Relaxed structures from a DFT study of the asymmetric 27.8° grain boundary (2 -8 7)/(-10 4 1) (Σ13) in fluorite CoSi2

They can include metastable forms and reference structures, such as a clean host or a free molecule. Learned potentials proposed many of the starting structures, and made any amorphous part.

A form of the boundary (124 Co and 248 Si atoms), relaxed in r2SCAN:
372
Lattice="9.9445 0 0.0081 -4.2619 15.3666 -0.0149 0.2238 -0.0579 30.8012" pbc="T T T"
Si 6.724 11.521 0.036
Co -1.057 6.14 0.128
Si 1.061 0.748 0.236
Co 1.082 3.052 0.32
Si -1.074 8.437 0.254
Si 1.08 5.356 0.474
Si -1.088 13.033 0.529
Co -1.067 15.328 0.629
Si 3.203 2.26 0.694
Si 1.054 9.945 0.748
Co 1.041 12.244 0.889
Si 3.201 6.863 0.968
Si 1.071 14.546 0.989
Co 3.184 9.159 1.128
Si 5.348 3.781 1.195
Co 5.336 6.078 1.34
Si 3.175 11.461 1.267
Si 7.472 0.683 1.462
Si 5.323 8.377 1.473
Co 7.485 2.994 1.551
Si 7.471 5.3 1.725
Si 5.288 12.961 1.772
Si -0.327 2.203 1.928
Co 5.342 15.263 1.871
Si -2.495 9.885 1.962
Co -2.521 12.187 2.13
Si -0.355 6.802 2.214
Co -0.369 9.099 2.35
Si -2.468 14.49 2.252
Si 1.791 3.717 2.41
Si -0.379 11.398 2.482
Co 1.782 6.015 2.572
Si 3.913 0.608 2.711
Si 1.765 8.319 2.722
Co 3.914 2.912 2.77
Si 3.915 5.224 2.913
Si 1.732 12.889 2.976
Si 6.052 2.121 3.109
Co 1.796 15.19 3.077
Si 3.889 9.819 3.215
Si 6.048 6.732 3.427
Co 3.841 12.108 3.386
Si 3.93 14.412 3.477
Si 8.244 3.678 3.601
Co 6.043 9.04 3.56
Si 6.003 11.326 3.71
Co 8.184 5.959 3.844
Si 0.371 0.562 3.94
Si -1.78 8.251 3.949
Co 0.402 2.863 4.022
Si 0.374 5.184 4.192
Si -1.827 12.798 4.202
Si 2.519 2.068 4.396
Si 0.309 9.749 4.435
Co -1.729 15.116 4.393
Si 2.485 6.694 4.624
Co 0.296 12.043 4.6
Si 0.442 14.357 4.732
Si 4.659 3.588 4.793
Co 2.457 9.009 4.834
Co 4.632 5.87 5.029
Si 6.829 0.466 5.113
Co 6.821 2.815 5.133
Si 4.593 8.161 5.092
Si 2.438 11.28 5.061
Si 6.781 5.088 5.43
Si 4.484 12.746 5.441
Si 8.918 2.045 5.611
Co 4.637 15.046 5.647
Si 6.728 9.586 5.671
Si -3.206 14.285 5.811
Co 6.615 11.974 5.869
Si -1.162 6.604 5.953
Si 1.097 3.546 6.072
Co -1.088 8.886 6.101
Si -1.127 11.183 6.184
Co 1.067 5.874 6.3
Si 1.005 8.095 6.299
Si 3.389 0.418 6.367
Si 3.144 4.999 6.412
Si 5.387 1.912 6.528
Co 3.289 2.761 6.462
Si 0.944 12.728 6.601
Co 1.306 15.066 6.886
Si 5.385 6.354 7.104
Si 2.982 9.534 7.06
Si 5.102 10.787 7.067
Co 5.21 8.609 7.247
Si 7.427 3.357 7.291
Co 3.119 11.864 7.277
Si 9.695 0.571 7.542
Si 3.865 13.967 7.547
Co -0.303 2.787 7.714
Si -0.453 5.117 7.737
Co 7.372 5.666 7.706
Si -2.419 12.844 7.699
Si 7.494 8.063 7.791
Si -0.22 9.561 8.09
Co 2.193 7.569 8.245
Si 4.513 3.358 8.291
Co -0.529 11.791 8.348
Si 1.877 2.766 8.426
Si -2.481 15.15 8.411
Co 3.465 1.234 8.525
Co 6.084 1.755 8.598
Co 5.504 12.194 8.639
Si 3.017 5.456 8.736
Si 1.527 12.634 8.867
Si 4.407 7.457 9.036
Co 1.757 10.404 9.094
Si 2.505 15.076 9.101
Si 5.978 9.654 9.183
Si 8.249 1.807 9.288
Co 5.218 5.238 9.341
Co 4.832 14.911 9.595
Si -0.126 3.875 9.68
Si 0.964 6.267 9.701
Si -2.46 11.618 9.705
Co -1.718 9.503 9.823
Si -0.871 13.638 9.826
Si 7.48 5.33 10.09
Si 3.919 10.872 10.079
Si 4.823 0.779 10.21
Si 2.52 8.602 10.177
Si 6.145 3.171 10.347
Co 1.964 4.185 10.292
Co 1.232 13.998 10.628
Si -0.985 7.551 10.712
Si 5.447 12.963 10.688
Co 4.684 8.76 10.827
Si -3.111 15.044 10.812
Si 2.717 2.069 10.862
Si 0.388 9.727 10.893
Co 8.294 3.253 11.097
Si 4.056 4.318 11.225
Si 1.865 11.851 11.236
Si 5.393 6.56 11.332
Co -2.341 13.02 11.468
Si 3.367 14.21 11.452
Si 9.017 1.073 11.624
Co 1.1 7.616 11.61
Si 6.824 8.737 11.635
Co 4.771 2.203 11.933
Si 0.542 3.301 11.986
Si -1.667 10.872 11.963
Co 7.547 6.596 12.139
Co 3.97 12.078 12.075
Si 1.903 5.535 12.195
Si -0.199 13.18 12.284
Co 1.251 1.171 12.43
Si 3.293 7.778 12.45
Si 5.458 0.059 12.518
Si 6.912 2.338 12.724
Si 4.694 10.001 12.732
Co 0.444 11.032 12.781
Si 8.3 4.556 12.969
Co 4.056 5.694 13.024
Si 6.122 12.186 13.021
Co 7.632 0.216 13.242
Si -0.287 6.749 13.202
Si -2.355 14.442 13.262
Si 3.328 1.309 13.459
Si 1.157 8.961 13.461
Co 6.85 10.063 13.522
Si 4.756 3.603 13.724
Si 2.571 11.208 13.691
Co 0.499 4.661 13.807
Si 6.185 5.804 13.875
Si 4.015 13.461 13.93
Si 9.755 0.334 14.12
Si 7.571 7.962 14.09
Co -0.228 14.57 14.088
Co 3.285 9.114 14.314
Si 1.22 2.538 14.365
Si -0.969 10.208 14.413
Co 6.891 3.71 14.566
Si 2.636 4.807 14.635
Si 0.475 12.434 14.653
Co 6.129 13.595 14.835
Si 4.063 7.034 14.9
Si 1.933 14.704 14.885
Si 7.596 1.582 15.124
Co -0.278 8.12 15.053
Si 5.436 9.248 15.148
Co 3.324 2.696 15.281
Si -0.922 3.822 15.405
Si 6.853 11.464 15.396
Co 2.608 12.59 15.52
Si 0.495 6.037 15.653
Co 6.21 7.166 15.748
Si -1.665 13.703 15.677
Si 3.998 0.581 15.916
Si 1.868 8.252 15.901
Co -0.197 1.691 15.966
Si 5.457 2.851 16.148
Si 3.295 10.479 16.166
Co -0.959 11.576 16.235
Si 6.901 5.077 16.388
Si 4.711 12.748 16.436
Co 2.646 6.171 16.487
Co 6.16 0.715 16.713
Si -1.64 7.324 16.711
Si -3.824 14.952 16.681
Si 1.916 1.825 16.871
Si -0.254 9.481 16.926
Co 5.433 10.625 16.994
Si 3.361 4.078 17.11
Si 1.176 11.682 17.077
Co -0.919 5.223 17.279
Si 4.774 6.325 17.34
Si 2.604 13.977 17.342
Si 8.286 0.844 17.539
Si 6.218 8.536 17.599
Co -1.7 15.07 17.559
Si -0.19 3.099 17.78
Co 1.876 9.592 17.777
Si -2.368 10.729 17.832
Co 5.487 4.254 18.02
Si 1.238 5.285 18.068
Si -0.981 12.948 18.077
Si 0.474 15.227 18.283
Si 2.639 7.508 18.351
Co 4.681 14.115 18.371
Si 6.131 2.106 18.517
Si 4.029 9.75 18.606
Co 1.961 3.208 18.726
Co -1.616 8.689 18.662
Si 7.599 4.414 18.838
Si 5.39 11.985 18.815
Co 1.161 13.082 18.868
Si -0.892 6.548 19.166
Co 4.832 7.67 19.191
Si -3.085 14.213 19.177
Si 2.565 1.076 19.349
Co 8.273 2.266 19.332
Si 0.538 8.726 19.469
Si 4.066 3.434 19.565
Si 1.875 10.967 19.576
Co -2.363 12.033 19.704
Si 5.544 5.559 19.908
Si 3.214 13.216 19.939
Si 9.042 0.242 19.989
Co 1.247 6.526 19.974
Si 0.485 2.323 20.113
Si 6.917 7.735 20.088
Co 4.699 1.287 20.173
Co 3.967 11.1 20.509
Si -0.213 12.114 20.454
Si 3.412 6.684 20.624
Si 1.109 14.507 20.591
Si 2.013 4.414 20.722
Si -1.549 9.955 20.711
Si 6.802 1.648 20.975
Co 7.649 5.783 20.978
Si 8.392 3.668 21.096
Si 4.967 9.019 21.1
Si 6.057 11.411 21.121
Co 1.099 0.374 21.206
Co 0.713 10.048 21.46
Si -2.317 13.479 21.513
Si -0.046 5.631 21.618
Si 3.427 0.21 21.7
Co 4.174 4.882 21.706
Si 1.525 7.829 21.765
Si 4.405 2.652 21.934
Si 2.914 9.829 22.065
Co 0.427 3.091 22.161
Co -0.152 13.531 22.203
Co 2.467 14.052 22.276
Si 8.413 0.136 22.39
Si 4.054 12.519 22.375
Co 6.461 3.495 22.453
Si 1.418 11.928 22.51
Co 3.738 7.717 22.556
Si 6.151 5.725 22.711
Si -1.563 7.223 23.01
Si 8.351 2.441 23.102
Co -1.44 9.619 23.095
Si 6.384 10.168 23.064
Co 6.234 12.498 23.087
Si 2.067 1.319 23.253
Si -3.763 14.715 23.259
Co 2.813 3.422 23.524
Si -1.496 11.929 23.51
Co 0.721 6.676 23.554
Si 0.829 4.498 23.734
Si 2.95 5.752 23.741
Si 0.547 8.932 23.697
Co 4.625 0.22 23.915
Si 4.987 2.558 24.2
Co 2.643 12.525 24.339
Si 0.544 13.374 24.273
Si 2.787 10.286 24.389
Si 2.542 14.868 24.434
Si 4.926 7.191 24.502
Co 4.865 9.412 24.501
Si 7.058 4.103 24.617
Co 7.019 6.4 24.7
Si 4.835 11.74 24.729
Si 7.093 8.682 24.848
Co -0.684 3.311 24.931
Si 9.137 1 24.99
Si -0.797 5.7 25.13
Co 1.294 0.239 25.154
Si -2.986 13.241 25.19
Si 1.448 2.54 25.36
Si -0.85 10.198 25.371
Si 3.494 4.006 25.74
Si 1.338 7.125 25.709
Co -0.889 12.471 25.668
Si -0.897 14.82 25.687
Co 1.3 9.416 25.772
Co 3.474 6.276 25.967
Si 1.272 11.698 26.008
Si 5.489 0.928 26.069
Co 5.635 3.243 26.201
Si 3.446 8.592 26.177
Co 7.661 0.17 26.408
Si 5.623 5.536 26.366
Si 3.412 13.218 26.405
Si 7.758 2.487 26.599
Si 5.558 10.102 26.609
Co 5.529 12.423 26.779
Si 7.711 7.035 26.852
Si 5.561 14.723 26.861
Co -2.252 9.326 26.957
Si -0.071 3.96 27.091
Co -0.111 6.246 27.241
Si -2.312 11.608 27.2
Si 2.001 0.873 27.324
Co 2.09 3.177 27.415
Si -0.117 8.554 27.374
Si 2.042 5.467 27.586
Co 4.135 0.096 27.724
Si -0.121 13.165 27.692
Si 4.199 2.397 27.825
Si 2.017 10.062 27.888
Co 2.018 12.374 28.031
Si 4.166 6.967 28.079
Si 2.019 14.678 28.09
Co 4.149 9.271 28.229
Si 6.311 3.888 28.319
Si 4.14 11.568 28.391
Si 8.399 0.795 28.549
Co 6.3 6.187 28.451
Si 6.286 8.484 28.587
Co 8.452 3.099 28.671
Si 8.427 5.401 28.839
Co 0.589 0.022 28.93
Si 6.258 13.083 28.873
Si 0.643 2.325 29.029
Si -1.54 9.986 29.076
Co -1.553 12.292 29.25
Si 0.608 6.909 29.328
Si -1.541 14.603 29.339
Si 2.756 3.825 29.534
Co 0.595 9.208 29.46
Si 0.583 11.505 29.606
Co 2.748 6.126 29.673
Si 4.861 0.74 29.812
Si 2.731 8.423 29.833
Co 4.891 3.042 29.912
Si 4.878 5.341 30.053
Si 2.728 13.026 30.107
Co 6.999 -0.043 30.172
Si 7.019 2.253 30.272
Si 4.852 9.929 30.327
Si 7.006 6.848 30.547
Co 4.85 12.234 30.48
Si 4.871 14.538 30.565
Co 6.989 9.146 30.673
Si -0.793 3.765 30.765

A form of the boundary (124 Co and 248 Si atoms), relaxed in r2SCAN:
372
Lattice="9.9445 0 -0.0035 -4.2619 15.3666 0.0037 0.0704 0.2655 30.9028" pbc="T T T"
Si -1.032 3.859 0.039
Si 1.058 0.748 0.238
Co -1.053 6.151 0.155
Si -1.07 8.445 0.251
Co 1.09 3.055 0.379
Si 1.086 5.363 0.515
Si -1.082 13.04 0.463
Co -1.065 15.329 0.604
Si 3.212 2.259 0.737
Si 1.05 9.942 0.737
Co 1.035 12.244 0.841
Si 3.195 6.86 0.993
Si 1.07 14.544 0.988
Co 3.181 9.16 1.108
Si 5.35 3.778 1.242
Si 3.168 11.46 1.217
Co 5.337 6.07 1.353
Si 7.476 0.686 1.477
Si 5.321 8.366 1.454
Co 7.491 2.993 1.61
Si 5.289 12.974 1.707
Si 7.472 5.294 1.751
Si -2.494 9.872 1.93
Co 5.348 15.273 1.889
Si -0.319 2.21 1.987
Co -2.52 12.178 2.02
Si -0.353 6.798 2.242
Si -2.465 14.483 2.217
Co -0.363 9.092 2.36
Si -0.387 11.392 2.428
Si 1.795 3.717 2.467
Co 1.782 6.02 2.622
Si 3.925 0.608 2.682
Si 1.778 8.327 2.73
Co 3.924 2.904 2.831
Si 3.922 5.222 2.947
Si 1.719 12.885 2.923
Co 1.805 15.183 3.089
Si 6.063 2.124 3.154
Si 3.89 9.825 3.189
Co 3.83 12.134 3.321
Si 6.04 6.718 3.446
Co 6.038 9.017 3.537
Si 3.955 14.421 3.484
Si 5.978 11.307 3.55
Si 8.222 3.664 3.68
Co 8.179 5.949 3.867
Si 0.373 0.573 3.973
Si -1.782 8.25 3.958
Co 0.397 2.873 4.096
Si -1.804 12.81 4.083
Si 0.38 5.193 4.255
Co -1.725 15.119 4.341
Si 2.512 2.068 4.438
Si 0.306 9.758 4.436
Co 0.288 12.041 4.544
Si 2.484 6.717 4.664
Si 0.454 14.337 4.716
Co 2.486 9.043 4.849
Si 4.678 3.577 4.86
Si 2.446 11.309 5.006
Si 6.893 0.487 5.078
Co 4.611 5.887 5.061
Si 4.603 8.179 5.117
Co 6.801 2.773 5.217
Si 4.512 12.762 5.374
Si 6.749 5.074 5.455
Si 6.723 9.599 5.644
Co 6.667 11.896 5.591
Si 8.95 2.026 5.722
Si -3.211 14.188 5.733
Co 4.654 15.042 5.777
Si -1.169 6.595 5.933
Si 1.129 3.547 6.127
Co -1.071 8.869 6.14
Si -1.162 11.171 6.132
Si 3.363 0.439 6.305
Si 1.032 8.152 6.278
Co 1.066 5.923 6.416
Co 3.311 2.744 6.536
Si 3.167 4.988 6.455
Si 5.415 1.72 6.64
Si 0.892 12.655 6.56
Co 1.926 14.71 6.966
Si 5.369 6.49 7.123
Si 2.994 9.727 7.083
Si 5.153 11.027 7.05
Co 3.064 12.072 7.191
Si 7.461 3.364 7.339
Co 5.185 8.789 7.261
Si -2.68 12.683 7.58
Si -0.511 5.043 7.724
Co 7.355 5.719 7.677
Si 7.319 8.144 7.703
Si -0.024 0.565 7.791
Co -0.207 2.788 7.809
Si 4.124 13.996 7.766
Si -2.136 15.012 8.074
Si -0.065 9.597 8.187
Si 4.537 3.448 8.267
Co -0.576 7.35 8.282
Co 2.047 7.86 8.292
Co -0.626 11.794 8.3
Si 1.981 2.751 8.588
Co 6.122 1.889 8.68
Si 2.902 5.629 8.711
Si 1.326 12.887 8.838
Co 5.347 12.242 8.854
Si 4.289 7.642 9.023
Si 5.898 9.815 9.24
Co 1.753 10.667 9.179
Si 2.489 15.187 9.173
Co 5.147 5.384 9.322
Si 8.272 1.895 9.368
Si -0.175 3.932 9.743
Si -2.509 11.772 9.727
Si 0.976 6.529 9.829
Co -1.751 9.662 9.842
Si -0.986 13.787 9.784
Co 4.712 15.042 9.795
Si 7.39 5.454 10.113
Si 4.726 1.003 10.176
Si 3.863 11.008 10.232
Co 1.872 4.408 10.345
Si 2.454 8.804 10.256
Si 6.053 3.33 10.388
Co 1.068 14.217 10.643
Si -1.017 7.687 10.673
Si 5.333 13.13 10.836
Co 4.617 8.87 10.888
Si 0.325 9.917 10.95
Si -3.219 15.26 10.863
Si 2.538 2.225 10.964
Co 8.205 3.403 11.158
Si 3.968 4.519 11.239
Si 1.778 12.068 11.244
Si 5.333 6.7 11.343
Co -2.43 13.204 11.468
Si 3.208 14.359 11.539
Si 6.786 8.879 11.628
Si 8.898 1.216 11.737
Co 1.047 7.809 11.712
Co 4.625 2.392 11.928
Si -1.759 11.039 11.984
Si 0.454 3.485 12.063
Co 7.509 6.728 12.128
Co 3.852 12.244 12.204
Si 1.827 5.718 12.267
Si -0.306 13.379 12.307
Si 5.349 0.255 12.531
Co 1.117 1.353 12.546
Si 3.223 7.951 12.529
Si 6.783 2.503 12.771
Si 4.598 10.161 12.768
Co 0.339 11.239 12.814
Si 8.218 4.708 13.032
Co 3.996 5.863 13.064
Si 6.043 12.352 13.07
Co 7.491 0.39 13.334
Si -0.36 6.933 13.265
Si -2.468 14.614 13.288
Si 3.222 1.487 13.504
Si 1.06 9.16 13.537
Co 6.77 10.217 13.536
Si 4.672 3.764 13.748
Si 2.449 11.372 13.766
Co 0.409 4.849 13.87
Si 6.122 5.976 13.894
Si 3.912 13.65 14.01
Si 7.487 8.121 14.102
Co -0.333 14.753 14.112
Si 9.633 0.502 14.198
Si 1.123 2.725 14.446
Co 3.195 9.295 14.385
Si -1.062 10.39 14.457
Co 6.797 3.88 14.617
Si 2.56 4.983 14.674
Si 0.37 12.624 14.697
Si 3.978 7.204 14.942
Co 6.043 13.758 14.872
Si 1.808 14.878 14.95
Co -0.39 8.305 15.126
Si 7.496 1.759 15.193
Si 5.355 9.415 15.181
Co 3.248 2.874 15.317
Si 6.761 11.622 15.431
Si -1.019 4.015 15.472
Co 2.494 12.762 15.586
Si 0.387 6.222 15.722
Si -1.754 13.878 15.71
Co 6.132 7.331 15.777
Si 3.934 0.759 15.953
Co -0.301 1.878 16.031
Si 1.764 8.432 15.961
Si 5.372 3.013 16.206
Si 3.182 10.654 16.229
Co -1.055 11.757 16.285
Si 6.804 5.246 16.446
Co 2.547 6.342 16.518
Si 4.619 12.911 16.457
Si -3.891 15.135 16.704
Co 6.075 0.883 16.791
Si -1.745 7.515 16.8
Si 1.83 1.986 16.893
Si -0.38 9.661 17.009
Co 5.333 10.787 17.033
Si 3.293 4.264 17.137
Si 1.07 11.873 17.155
Co -1.028 5.42 17.367
Si 4.682 6.476 17.366
Si 2.52 14.15 17.399
Si 8.21 1.023 17.615
Si 6.102 8.703 17.638
Co -1.749 15.247 17.568
Si -0.301 3.285 17.833
Co 1.746 9.774 17.839
Si -2.476 10.929 17.871
Co 5.403 4.398 18.089
Si 1.144 5.476 18.135
Si -1.041 13.134 18.132
Si 2.519 7.686 18.374
Co 4.625 14.283 18.357
Si 0.393 15.382 18.371
Si 6.048 2.258 18.596
Si 3.915 9.918 18.635
Co 1.89 3.392 18.699
Co -1.767 8.908 18.775
Si 5.288 12.152 18.84
Si 7.501 4.597 18.919
Co 1.117 13.245 18.974
Co 4.695 7.828 19.191
Si -3.156 14.421 19.165
Si -1.044 6.758 19.275
Si 2.534 1.278 19.364
Co 8.172 2.433 19.435
Si 0.409 8.936 19.56
Si 3.964 3.569 19.659
Si 1.774 11.118 19.664
Co -2.463 12.234 19.745
Si 3.204 13.412 19.939
Si 8.961 0.376 20.039
Si 5.417 5.72 19.953
Co 1.125 6.767 20.015
Si 0.409 2.506 20.067
Si 6.759 7.949 20.23
Co 4.674 1.419 20.26
Si -0.311 12.306 20.515
Si 3.288 6.832 20.647
Co 3.87 11.229 20.558
Si 1.879 4.628 20.671
Si 1.016 14.633 20.727
Si -1.648 10.183 20.79
Co 1.03 0.595 21.108
Si 6.728 1.85 21.119
Co 7.493 5.974 21.061
Si 4.766 9.107 21.074
Si 8.251 3.865 21.176
Si 5.917 11.704 21.16
Si -2.53 13.742 21.535
Co 0.595 10.253 21.581
Si 3.253 0.449 21.73
Co 3.989 4.969 21.724
Si -0.156 5.822 21.663
Si 1.453 7.995 21.88
Co 0.396 3.394 22.049
Si 4.416 2.749 22.065
Si 2.84 10.008 22.192
Co -0.38 13.747 22.223
Si 3.761 12.886 22.315
Co 6.368 3.843 22.603
Co 3.695 7.776 22.611
Co 6.318 8.286 22.62
Si 1.205 12.188 22.636
Si 5.807 6.04 22.715
Si 7.878 0.625 22.829
Si 1.618 1.641 23.137
Co 5.949 12.848 23.094
Si 5.767 15.071 23.112
Si -1.577 7.493 23.2
Co -1.613 9.917 23.225
Si 6.253 10.593 23.179
Si 8.422 2.954 23.323
Co 0.557 6.848 23.642
Si -1.719 12.272 23.564
Co 2.678 3.565 23.711
Si 2.748 5.909 23.82
Si 0.373 9.146 23.779
Co 3.816 0.926 23.937
Si 0.589 4.61 23.853
Si 4.85 2.981 24.343
Si 0.327 13.916 24.263
Si 2.575 10.649 24.448
Co 2.431 12.893 24.367
Co 4.676 9.713 24.487
Si 4.71 7.484 24.625
Si 2.379 15.197 24.598
Si 6.904 4.465 24.771
Co 6.813 6.768 24.762
Si 4.613 12.09 24.775
Si 6.912 9.042 24.97
Co 1.088 0.594 25.126
Si 8.953 1.448 25.17
Si -3.208 13.61 25.181
Co 9.02 3.741 25.309
Si -0.981 6.038 25.259
Si -1.007 10.563 25.448
Si 1.23 2.874 25.529
Co -1.059 12.863 25.686
Si 1.139 7.457 25.786
Co 1.131 9.75 25.842
Si -1.151 15.149 25.825
Si 3.296 4.328 25.897
Si 1.064 12.06 26.042
Co 3.256 6.593 26.054
Si 5.288 1.299 26.187
Si 3.258 8.92 26.239
Co 5.454 3.596 26.359
Si 5.436 5.878 26.467
Si 3.23 13.569 26.465
Co 7.467 0.518 26.562
Si 5.362 10.443 26.648
Si 7.546 2.826 26.82
Co 5.345 12.764 26.807
Si 7.524 7.387 26.945
Si 5.369 15.064 26.93
Co -2.437 9.688 27.036
Si -2.48 11.973 27.222
Si 1.787 1.215 27.419
Si -0.236 4.33 27.353
Co -0.296 6.62 27.366
Si -0.298 8.918 27.457
Co 1.912 3.503 27.582
Si 1.852 5.812 27.714
Si -0.321 13.513 27.749
Co 3.937 0.454 27.814
Si 4.023 2.751 27.979
Si 1.82 10.415 27.955
Co 1.819 12.732 28.072
Si 3.964 7.309 28.172
Si 1.817 15.028 28.221
Co 3.96 9.617 28.281
Si 3.947 11.92 28.435
Si 6.129 4.244 28.475
Co 6.105 6.544 28.543
Si 8.207 1.154 28.686
Si 6.095 8.838 28.661
Co 8.262 3.459 28.882
Si 6.061 13.427 28.916
Co 0.394 0.363 29.014
Si 8.236 5.764 28.973
Si 0.453 2.662 29.196
Si -1.73 10.343 29.152
Co -1.749 12.644 29.293
Si 0.421 7.27 29.449
Si -1.734 14.951 29.426
Co 0.405 9.567 29.55
Si 2.574 4.177 29.686
Si 0.392 11.859 29.661
Co 2.561 6.477 29.795
Si 4.672 1.092 29.915
Si 2.547 8.776 29.91
Co 4.707 3.393 30.062
Si 4.692 5.694 30.166
Si 2.53 13.378 30.165
Co 6.807 0.307 30.299
Si 6.824 2.597 30.439
Si 4.656 10.274 30.388
Co 4.652 12.581 30.524
Si 6.812 7.191 30.652
Co 6.795 9.486 30.748
Si 4.684 14.889 30.665
Si 6.774 11.777 30.863
